Relaxed structures from a DFT study of the reaction Ru(dmbd)(CO)3 → Ru(dmbd)(CO)2* + CO* (dissociative adsorption; dmbd = 2,3-dimethylbutadiene) on bare Ru(0001)

They can include metastable forms and reference structures, such as a clean host or a free molecule. Learned potentials proposed many of the starting structures, and made any amorphous part.

A slab (C9H10O3Ru65), relaxed in r2SCAN+rVV10 with the first 32 atoms held:
87
Lattice="10.788 0 0 -5.394 9.3427 0 0 0 27.5" pbc="T T F"
Ru 0 1.557 6
Ru 2.697 1.557 6
Ru 5.394 1.557 6
Ru 8.091 1.557 6
Ru -1.348 3.893 6
Ru 1.349 3.893 6
Ru 4.046 3.893 6
Ru 6.743 3.893 6
Ru -2.697 6.229 6
Ru 0 6.229 6
Ru 2.697 6.229 6
Ru 5.394 6.229 6
Ru -4.045 8.564 6
Ru -1.348 8.564 6
Ru 1.349 8.564 6
Ru 4.046 8.564 6
Ru 1.349 0.779 8.126
Ru 4.045 0.779 8.126
Ru 6.743 0.779 8.126
Ru 9.44 0.779 8.126
Ru 0 3.114 8.126
Ru 2.697 3.114 8.126
Ru 5.394 3.114 8.126
Ru 8.091 3.114 8.126
Ru -1.348 5.45 8.126
Ru 1.349 5.45 8.126
Ru 4.046 5.45 8.126
Ru 6.743 5.45 8.126
Ru -2.697 7.786 8.126
Ru 0 7.786 8.126
Ru 2.697 7.786 8.126
Ru 5.394 7.786 8.126
Ru 5.387 1.554 10.249
Ru -1.356 3.889 10.23
Ru 1.348 3.897 10.245
Ru 4.04 3.902 10.248
Ru -2.685 6.231 10.24
Ru -0.003 6.234 10.225
Ru 2.699 6.23 10.241
Ru 5.393 6.231 10.238
Ru -4.052 8.582 10.248
Ru -0.004 1.563 10.255
Ru 2.699 1.552 10.257
Ru 8.082 1.562 10.266
Ru 6.741 3.902 10.255
Ru -1.347 8.571 10.261
Ru 1.335 8.563 10.27
Ru 4.045 8.555 10.265
Ru 1.334 0.802 12.294
Ru 4.028 0.825 12.298
Ru 6.765 0.815 12.31
Ru 9.444 0.781 12.3
Ru -0.004 3.118 12.297
Ru 2.694 3.089 12.293
Ru 5.371 3.134 12.297
Ru 8.082 3.129 12.295
Ru 6.708 5.434 12.286
Ru -2.747 7.807 12.312
Ru 5.392 7.817 12.283
Ru 2.725 7.859 12.348
Ru -1.322 5.439 12.394
Ru 1.304 5.421 12.358
Ru 4.093 5.433 12.386
Ru 0.01 7.853 12.5
C 2.712 6.143 13.648
C -1.703 6.555 14.022
C 0.419 8.369 14.337
O -2.696 7.181 14.419
Ru 0.121 6.239 14.663
O 2.483 6.403 14.832
H 0.487 3.342 15.067
O 0.71 9.259 15.06
H -1.812 3.164 15.219
C 0.513 4.268 15.635
H 7.979 4.576 15.59
C -1.969 3.973 15.936
H 1.468 4.494 16.092
C -0.708 4.759 16.129
H -2.891 6.343 16.718
C -0.735 6.062 16.757
C 0.458 6.791 16.808
H 8.532 3.521 16.891
H 1.424 6.32 16.928
H 0.411 7.833 17.098
H -1.956 7.752 17.223
C -2.008 6.665 17.262
H -2.131 6.374 18.31

A slab (C9H10O3Ru65), relaxed in r2SCAN+rVV10 with the first 32 atoms held:
87
Lattice="10.788 0 0 -5.394 9.3427 0 0 0 27.5" pbc="T T F"
Ru 0 1.557 6
Ru 2.697 1.557 6
Ru 5.394 1.557 6
Ru 8.091 1.557 6
Ru -1.348 3.893 6
Ru 1.349 3.893 6
Ru 4.046 3.893 6
Ru 6.743 3.893 6
Ru -2.697 6.229 6
Ru 0 6.229 6
Ru 2.697 6.229 6
Ru 5.394 6.229 6
Ru -4.045 8.564 6
Ru -1.348 8.564 6
Ru 1.349 8.564 6
Ru 4.046 8.564 6
Ru 1.349 0.779 8.126
Ru 4.045 0.779 8.126
Ru 6.743 0.779 8.126
Ru 9.44 0.779 8.126
Ru 0 3.114 8.126
Ru 2.697 3.114 8.126
Ru 5.394 3.114 8.126
Ru 8.091 3.114 8.126
Ru -1.348 5.45 8.126
Ru 1.349 5.45 8.126
Ru 4.046 5.45 8.126
Ru 6.743 5.45 8.126
Ru -2.697 7.786 8.126
Ru 0 7.786 8.126
Ru 2.697 7.786 8.126
Ru 5.394 7.786 8.126
Ru -1.348 3.89 10.231
Ru 1.349 3.884 10.237
Ru -2.714 6.235 10.243
Ru -0.012 6.232 10.22
Ru 2.698 6.238 10.235
Ru 1.348 8.566 10.23
Ru 0 1.57 10.263
Ru 2.697 1.551 10.257
Ru 5.391 1.555 10.254
Ru 8.087 1.563 10.263
Ru 4.044 3.897 10.257
Ru 6.739 3.89 10.257
Ru 5.39 6.224 10.265
Ru -4.061 8.568 10.256
Ru -1.334 8.557 10.261
Ru 4.046 8.56 10.263
Ru 9.432 0.737 12.294
Ru 1.325 0.806 12.295
Ru 4.057 0.806 12.299
Ru 6.723 0.771 12.296
Ru 2.707 3.062 12.297
Ru 5.386 3.112 12.297
Ru 8.061 3.088 12.326
Ru 1.382 5.426 12.346
Ru 6.707 5.441 12.289
Ru -1.364 5.465 12.336
Ru 4.071 5.467 12.322
Ru -2.732 7.807 12.327
Ru 2.698 7.825 12.289
Ru 5.39 7.788 12.297
Ru 0.055 3.097 12.396
Ru 0.011 7.765 12.413
C -1.148 3.974 13.814
C -1.153 7.28 14
C 2.036 5.673 14.149
O 8.686 3.363 14.368
O -2.134 7.871 14.465
Ru -0.047 5.695 14.645
O 3.084 5.775 14.722
H -2.521 5.07 15.889
C -1.622 5.605 16.168
H 1.666 7.392 16.205
C 0.705 6.903 16.324
H -1.785 6.614 16.522
H 0.207 2.8 16.564
H -1.552 2.962 16.63
C -0.52 4.838 16.637
H -0.111 7.564 16.587
H 2.141 3.907 16.731
C 0.719 5.542 16.747
C -0.615 3.384 16.98
H 2.831 5.483 17.13
C 1.954 4.852 17.241
H -0.574 3.279 18.07
H 1.819 4.629 18.304

A slab (C9H10O3Ru65), relaxed in r2SCAN+rVV10 with the first 32 atoms held:
87
Lattice="10.788 0 0 -5.394 9.3427 0 0 0 27.5" pbc="T T F"
Ru 0 1.557 6
Ru 2.697 1.557 6
Ru 5.394 1.557 6
Ru 8.091 1.557 6
Ru -1.348 3.893 6
Ru 1.349 3.893 6
Ru 4.046 3.893 6
Ru 6.743 3.893 6
Ru -2.697 6.229 6
Ru 0 6.229 6
Ru 2.697 6.229 6
Ru 5.394 6.229 6
Ru -4.045 8.564 6
Ru -1.348 8.564 6
Ru 1.349 8.564 6
Ru 4.046 8.564 6
Ru 1.349 0.779 8.126
Ru 4.045 0.779 8.126
Ru 6.743 0.779 8.126
Ru 9.44 0.779 8.126
Ru 0 3.114 8.126
Ru 2.697 3.114 8.126
Ru 5.394 3.114 8.126
Ru 8.091 3.114 8.126
Ru -1.348 5.45 8.126
Ru 1.349 5.45 8.126
Ru 4.046 5.45 8.126
Ru 6.743 5.45 8.126
Ru -2.697 7.786 8.126
Ru 0 7.786 8.126
Ru 2.697 7.786 8.126
Ru 5.394 7.786 8.126
Ru -1.347 3.894 10.226
Ru 1.338 3.884 10.231
Ru -0.01 6.238 10.217
Ru 2.701 6.232 10.24
Ru -1.363 8.577 10.239
Ru 1.351 8.568 10.236
Ru 0.004 1.559 10.266
Ru 2.701 1.564 10.267
Ru 5.395 1.562 10.258
Ru 8.084 1.559 10.264
Ru 4.042 3.893 10.254
Ru 6.744 3.897 10.254
Ru -2.683 6.22 10.261
Ru 5.4 6.233 10.258
Ru -4.058 8.576 10.255
Ru 4.035 8.558 10.263
Ru 1.347 0.784 12.297
Ru 4.039 0.811 12.29
Ru 6.755 0.82 12.331
Ru 9.472 0.805 12.295
Ru -0.031 3.093 12.291
Ru 2.7 3.087 12.323
Ru 5.396 3.126 12.296
Ru 8.093 3.139 12.295
Ru 1.384 5.422 12.343
Ru 6.723 5.426 12.3
Ru 4.097 5.471 12.292
Ru -2.73 7.809 12.32
Ru -0.015 7.8 12.338
Ru 5.362 7.793 12.296
Ru -1.315 5.446 12.418
Ru 2.731 7.75 12.396
C 1.392 8.368 13.859
C -1.432 6.73 13.951
C 1.58 4.797 14.167
O 6.893 0.161 14.386
O -2.415 7.311 14.439
Ru 0.574 6.616 14.647
O 2.12 3.895 14.741
H -1.115 8.515 15.916
H 2.95 5.997 16.137
C -0.202 7.991 16.17
C 2.057 6.598 16.275
H 2.245 7.64 16.499
H 0.618 8.629 16.47
H -1.744 5.037 16.738
H -2.464 6.654 16.73
C -0.323 6.668 16.682
H 0.174 3.889 16.847
C 0.896 5.93 16.765
C -1.628 6.062 17.093
H 1.897 4.077 17.179
C 0.921 4.535 17.309
H -1.675 6.039 18.187
H 0.698 4.58 18.38

A slab (C9H10O3Ru65), relaxed in r2SCAN+rVV10 with the first 32 atoms held:
87
Lattice="10.788 0 0 -5.394 9.3427 0 0 0 27.5" pbc="T T F"
Ru 0 1.557 6
Ru 2.697 1.557 6
Ru 5.394 1.557 6
Ru 8.091 1.557 6
Ru -1.348 3.893 6
Ru 1.348 3.893 6
Ru 4.045 3.893 6
Ru 6.743 3.893 6
Ru -2.697 6.228 6
Ru 0 6.228 6
Ru 2.697 6.228 6
Ru 5.394 6.228 6
Ru -4.045 8.564 6
Ru -1.348 8.564 6
Ru 1.348 8.564 6
Ru 4.045 8.564 6
Ru 1.348 0.779 8.126
Ru 4.045 0.779 8.126
Ru 6.743 0.779 8.126
Ru 9.44 0.779 8.126
Ru 0 3.114 8.126
Ru 2.697 3.114 8.126
Ru 5.394 3.114 8.126
Ru 8.091 3.114 8.126
Ru -1.348 5.45 8.126
Ru 1.348 5.45 8.126
Ru 4.045 5.45 8.126
Ru 6.743 5.45 8.126
Ru -2.697 7.786 8.126
Ru 0 7.786 8.126
Ru 2.697 7.786 8.126
Ru 5.394 7.786 8.126
Ru 4.043 3.894 10.25
Ru -0.001 1.559 10.256
Ru 2.695 1.56 10.251
Ru 5.391 1.559 10.253
Ru 8.089 1.558 10.25
Ru -1.35 3.898 10.256
Ru 1.346 3.895 10.256
Ru 6.74 3.895 10.253
Ru -2.695 6.228 10.262
Ru -0.006 6.229 10.259
Ru 2.694 6.229 10.256
Ru 5.392 6.229 10.252
Ru -4.047 8.565 10.257
Ru -1.349 8.564 10.257
Ru 1.344 8.564 10.252
Ru 4.044 8.565 10.255
Ru 1.335 0.8 12.299
Ru 4.056 0.794 12.299
Ru 6.733 0.77 12.302
Ru 9.441 0.778 12.302
Ru -0.004 3.101 12.298
Ru 2.698 3.099 12.301
Ru 5.383 3.121 12.303
Ru 8.088 3.116 12.307
Ru -1.358 5.436 12.314
Ru 6.725 5.437 12.297
Ru 1.349 5.453 12.325
Ru 4.063 5.453 12.3
Ru -2.704 7.792 12.328
Ru 0.012 7.807 12.295
Ru 2.698 7.798 12.3
Ru 5.374 7.785 12.299
O -2.708 7.842 14.86
O 1.412 5.454 14.957
C -2.141 6.946 15.32
C 0.342 5.511 15.384
O 8.035 3.015 15.493
C -2.2 3.988 15.723
Ru -1.305 5.577 16.343
H -3.625 6.471 17.825
H 0.571 4.061 17.941
H 1.07 7.672 17.931
H -2.515 8.582 17.859
H -0.754 8.723 17.893
C -2.705 5.927 18.01
H 1.834 6.081 17.984
C -0.369 4.585 18.075
C -1.525 6.72 18.222
C -0.287 6.009 18.256
C -1.607 8.213 18.337
C 1.039 6.693 18.407
H -2.843 4.995 18.543
H -1.127 4.01 18.593
H -1.656 8.493 19.393
H 1.259 6.829 19.471

A slab (C9H10O3Ru65), relaxed in r2SCAN+rVV10 with the first 32 atoms held:
87
Lattice="10.788 0 0 -5.394 9.3427 0 0 0 27.5" pbc="T T F"
Ru 0 1.557 6
Ru 2.697 1.557 6
Ru 5.394 1.557 6
Ru 8.091 1.557 6
Ru -1.348 3.893 6
Ru 1.349 3.893 6
Ru 4.046 3.893 6
Ru 6.743 3.893 6
Ru -2.697 6.229 6
Ru 0 6.229 6
Ru 2.697 6.229 6
Ru 5.394 6.229 6
Ru -4.045 8.564 6
Ru -1.348 8.564 6
Ru 1.349 8.564 6
Ru 4.046 8.564 6
Ru 1.349 0.779 8.126
Ru 4.045 0.779 8.126
Ru 6.743 0.779 8.126
Ru 9.44 0.779 8.126
Ru 0 3.114 8.126
Ru 2.697 3.114 8.126
Ru 5.394 3.114 8.126
Ru 8.091 3.114 8.126
Ru -1.348 5.45 8.126
Ru 1.349 5.45 8.126
Ru 4.046 5.45 8.126
Ru 6.743 5.45 8.126
Ru -2.697 7.786 8.126
Ru 0 7.786 8.126
Ru 2.697 7.786 8.126
Ru 5.394 7.786 8.126
Ru -0.001 1.566 10.248
Ru 2.685 1.562 10.25
Ru 5.396 1.551 10.248
Ru 8.089 1.558 10.238
Ru -1.351 3.914 10.208
Ru 6.734 3.892 10.246
Ru -2.702 6.231 10.236
Ru 0 6.226 10.237
Ru -1.346 8.569 10.247
Ru 1.346 3.884 10.259
Ru 4.039 3.888 10.269
Ru 2.694 6.233 10.257
Ru 5.386 6.232 10.255
Ru -4.047 8.569 10.259
Ru 1.341 8.575 10.278
Ru 4.041 8.569 10.262
Ru 1.345 0.749 12.298
Ru 4.015 0.791 12.296
Ru 9.472 0.754 12.292
Ru 2.723 3.122 12.306
Ru 5.369 3.106 12.294
Ru 8.055 3.101 12.347
Ru 1.357 5.44 12.299
Ru -1.357 5.507 12.302
Ru 4.038 5.451 12.301
Ru 6.729 5.459 12.301
Ru -2.69 7.788 12.296
Ru 5.389 7.793 12.301
Ru 6.735 0.789 12.392
Ru 0.021 3.118 12.416
Ru -0.039 7.748 12.366
Ru 2.747 7.754 12.357
C 1.334 8.507 13.732
C 7.905 2.706 14.341
C 0.387 3.038 14.395
Ru -1.414 4.034 14.504
H -2.26 7.569 14.929
O 1.431 8.45 14.919
O 7.198 2.056 15.033
H 7.04 5.751 14.998
O 1.23 2.633 15.118
H -0.568 7.44 15.457
C 7.731 5.125 15.562
C -1.592 7.178 15.705
C -1.817 5.718 15.909
H 0.941 6.038 16.027
H 7.251 4.374 16.175
C -0.818 4.852 16.472
H -1.853 7.697 16.635
C -1.203 3.5 16.652
C 0.563 5.347 16.781
H -0.427 2.788 16.904
H 1.255 4.512 16.874
H 8.589 3.23 16.976
H 0.55 5.883 17.736

A slab (C9H10O3Ru65), relaxed in r2SCAN+rVV10 with the first 32 atoms held:
87
Lattice="10.788 0 0 -5.394 9.3427 0 0 0 27.5" pbc="T T F"
Ru 0 1.557 6
Ru 2.697 1.557 6
Ru 5.394 1.557 6
Ru 8.091 1.557 6
Ru -1.348 3.893 6
Ru 1.349 3.893 6
Ru 4.046 3.893 6
Ru 6.743 3.893 6
Ru -2.697 6.229 6
Ru 0 6.229 6
Ru 2.697 6.229 6
Ru 5.394 6.229 6
Ru -4.045 8.564 6
Ru -1.348 8.564 6
Ru 1.349 8.564 6
Ru 4.046 8.564 6
Ru 1.349 0.779 8.126
Ru 4.045 0.779 8.126
Ru 6.743 0.779 8.126
Ru 9.44 0.779 8.126
Ru 0 3.114 8.126
Ru 2.697 3.114 8.126
Ru 5.394 3.114 8.126
Ru 8.091 3.114 8.126
Ru -1.348 5.45 8.126
Ru 1.349 5.45 8.126
Ru 4.046 5.45 8.126
Ru 6.743 5.45 8.126
Ru -2.697 7.786 8.126
Ru 0 7.786 8.126
Ru 2.697 7.786 8.126
Ru 5.394 7.786 8.126
Ru 5.395 1.562 10.229
Ru -1.34 3.895 10.249
Ru 2.697 6.205 10.238
Ru -1.363 8.578 10.22
Ru 1.335 8.568 10.232
Ru 4.065 8.575 10.226
Ru 0.013 1.566 10.252
Ru 2.69 1.559 10.265
Ru 8.079 1.55 10.253
Ru 1.339 3.903 10.265
Ru 4.043 3.903 10.273
Ru 6.742 3.886 10.252
Ru -2.701 6.228 10.255
Ru 0.003 6.226 10.253
Ru 5.401 6.223 10.26
Ru -4.045 8.56 10.252
Ru 1.367 0.737 12.296
Ru 4.047 0.788 12.29
Ru 9.468 0.809 12.316
Ru 5.412 3.089 12.297
Ru 8.09 3.137 12.297
Ru 4.1 5.432 12.343
Ru 6.764 5.446 12.295
Ru -1.378 5.451 12.307
Ru -2.686 7.793 12.287
Ru -0.084 7.753 12.294
Ru 2.732 7.774 12.285
Ru 5.431 7.787 12.279
Ru 6.722 0.727 12.408
Ru -0.028 3.11 12.36
Ru 2.746 3.061 12.352
Ru 1.341 5.497 12.536
C 1.311 3.871 13.765
C 7.931 0.107 13.979
C 2.652 6.398 13.973
O 8.923 0.681 14.445
Ru 1.384 7.888 14.449
O 3.635 5.812 14.458
O 1.423 3.589 14.922
H -1.539 8.304 15.081
H -1.608 5.995 15.395
C -0.567 8.387 15.554
H 5.09 0.041 15.884
H -0.175 5.073 15.891
C -0.786 5.945 16.113
C -0.01 7.226 16.113
C 2.012 8.53 16.459
H 6.899 0.126 16.648
H 1.809 5.161 16.621
C 1.354 7.283 16.576
H 3.08 8.552 16.638
H -1.225 5.798 17.106
C 2.048 6.084 17.144
H 3.128 6.223 17.116
H 1.75 5.969 18.191

A slab (C9H10O3Ru65), relaxed in r2SCAN+rVV10 with the first 32 atoms held:
87
Lattice="10.788 0 0 -5.394 9.3427 0 0 0 27.5" pbc="T T F"
Ru 0 1.557 6
Ru 2.697 1.557 6
Ru 5.394 1.557 6
Ru 8.091 1.557 6
Ru -1.348 3.893 6
Ru 1.349 3.893 6
Ru 4.046 3.893 6
Ru 6.743 3.893 6
Ru -2.697 6.229 6
Ru 0 6.229 6
Ru 2.697 6.229 6
Ru 5.394 6.229 6
Ru -4.045 8.564 6
Ru -1.348 8.564 6
Ru 1.349 8.564 6
Ru 4.046 8.564 6
Ru 1.349 0.779 8.126
Ru 4.045 0.779 8.126
Ru 6.743 0.779 8.126
Ru 9.44 0.779 8.126
Ru 0 3.114 8.126
Ru 2.697 3.114 8.126
Ru 5.394 3.114 8.126
Ru 8.091 3.114 8.126
Ru -1.348 5.45 8.126
Ru 1.349 5.45 8.126
Ru 4.046 5.45 8.126
Ru 6.743 5.45 8.126
Ru -2.697 7.786 8.126
Ru 0 7.786 8.126
Ru 2.697 7.786 8.126
Ru 5.394 7.786 8.126
Ru 8.085 1.56 10.249
Ru -1.343 3.897 10.243
Ru 4.039 3.878 10.223
Ru 6.747 3.893 10.248
Ru 2.691 6.217 10.222
Ru 5.393 6.241 10.227
Ru 1.332 8.567 10.244
Ru 4.049 8.573 10.24
Ru 0.001 1.55 10.264
Ru 2.693 1.552 10.255
Ru 5.399 1.556 10.267
Ru 1.344 3.903 10.256
Ru -2.695 6.229 10.254
Ru 0.01 6.217 10.266
Ru -4.06 8.563 10.264
Ru -1.354 8.566 10.263
Ru 1.352 0.777 12.306
Ru 4.033 0.797 12.303
Ru 6.723 0.806 12.311
Ru 9.466 0.821 12.295
Ru 0.003 3.094 12.301
Ru 2.693 3.119 12.295
Ru 5.386 3.105 12.283
Ru 8.107 3.129 12.288
Ru 4.031 5.424 12.289
Ru 6.775 5.441 12.319
Ru -2.696 7.825 12.29
Ru 2.688 7.836 12.329
Ru -0.028 7.855 12.335
Ru -1.373 5.422 12.363
Ru 5.377 7.825 12.407
Ru 1.405 5.445 12.457
C -0.014 6.174 13.713
C 5.315 6.322 13.871
C 2.607 8.423 14.287
O 6.343 5.838 14.396
Ru 3.428 6.594 14.54
O 7.605 0.066 14.826
O -0.162 6.591 14.83
H 3.671 3.801 15.239
H 1.289 4.012 15.661
C 3.867 4.766 15.696
H 4.88 4.894 16.054
C 2.766 5.413 16.316
C 4.24 7.336 16.421
C 1.479 4.675 16.508
H 4.343 8.41 16.533
H 0.62 5.324 16.641
H 5.152 6.776 16.591
C 2.96 6.776 16.711
H 0.903 7.435 16.845
C 1.865 7.588 17.332
H 2.106 8.648 17.296
H 1.585 4.044 17.397
H 1.764 7.299 18.383

A slab (C9H10O3Ru65), relaxed in r2SCAN+rVV10 with the first 32 atoms held:
87
Lattice="10.788 0 0 -5.394 9.3427 0 0 0 27.5" pbc="T T F"
Ru 0 1.557 6
Ru 2.697 1.557 6
Ru 5.394 1.557 6
Ru 8.091 1.557 6
Ru -1.348 3.893 6
Ru 1.348 3.893 6
Ru 4.045 3.893 6
Ru 6.743 3.893 6
Ru -2.697 6.228 6
Ru 0 6.228 6
Ru 2.697 6.228 6
Ru 5.394 6.228 6
Ru -4.045 8.564 6
Ru -1.348 8.564 6
Ru 1.348 8.564 6
Ru 4.045 8.564 6
Ru 1.348 0.779 8.126
Ru 4.045 0.779 8.126
Ru 6.743 0.779 8.126
Ru 9.44 0.779 8.126
Ru 0 3.114 8.126
Ru 2.697 3.114 8.126
Ru 5.394 3.114 8.126
Ru 8.091 3.114 8.126
Ru -1.348 5.45 8.126
Ru 1.348 5.45 8.126
Ru 4.045 5.45 8.126
Ru 6.743 5.45 8.126
Ru -2.697 7.786 8.126
Ru 0 7.786 8.126
Ru 2.697 7.786 8.126
Ru 5.394 7.786 8.126
Ru 2.701 1.565 10.239
Ru 5.392 1.551 10.23
Ru 1.339 3.887 10.241
Ru 4.038 3.897 10.233
Ru 6.75 3.896 10.24
Ru -0.008 6.231 10.247
Ru 2.707 6.229 10.249
Ru -1.366 8.572 10.235
Ru -0.009 1.547 10.254
Ru 8.081 1.559 10.25
Ru -1.354 3.893 10.256
Ru -2.687 6.222 10.277
Ru 5.399 6.222 10.252
Ru -4.058 8.574 10.255
Ru 1.352 8.571 10.261
Ru 4.045 8.563 10.262
Ru 1.356 0.783 12.282
Ru 4.042 0.781 12.283
Ru 6.753 0.782 12.295
Ru 9.425 0.768 12.296
Ru -0.003 3.071 12.326
Ru 2.707 3.103 12.277
Ru 8.082 3.116 12.301
Ru 1.391 5.446 12.341
Ru 6.727 5.432 12.296
Ru 4.053 5.463 12.293
Ru -2.745 7.813 12.333
Ru 2.669 7.761 12.324
Ru 5.365 7.792 12.295
Ru 0.019 7.855 12.306
Ru -1.364 5.486 12.445
Ru 5.39 3.111 12.461
C 0.587 4.574 14.033
C -1.598 6.779 14.059
C 5.344 3.097 14.324
O 0.471 3.438 14.477
Ru 0.304 6.489 14.504
O -2.573 7.359 14.52
H 2.784 8.96 15.349
H 0.448 9.312 15.292
O 5.311 3.086 15.48
H 3.477 7.363 15.659
C 0.242 8.35 15.747
C 2.754 8.096 16.016
H 3.05 5.338 16.144
C 1.359 7.557 16.115
H -0.704 8.292 16.269
C -0.271 5.789 16.509
C 1.093 6.199 16.517
H -0.473 4.731 16.624
H 1.837 4.205 16.75
C 2.199 5.23 16.817
H -1.062 6.446 16.848
H 3.079 8.429 17.008
H 2.563 5.391 17.837
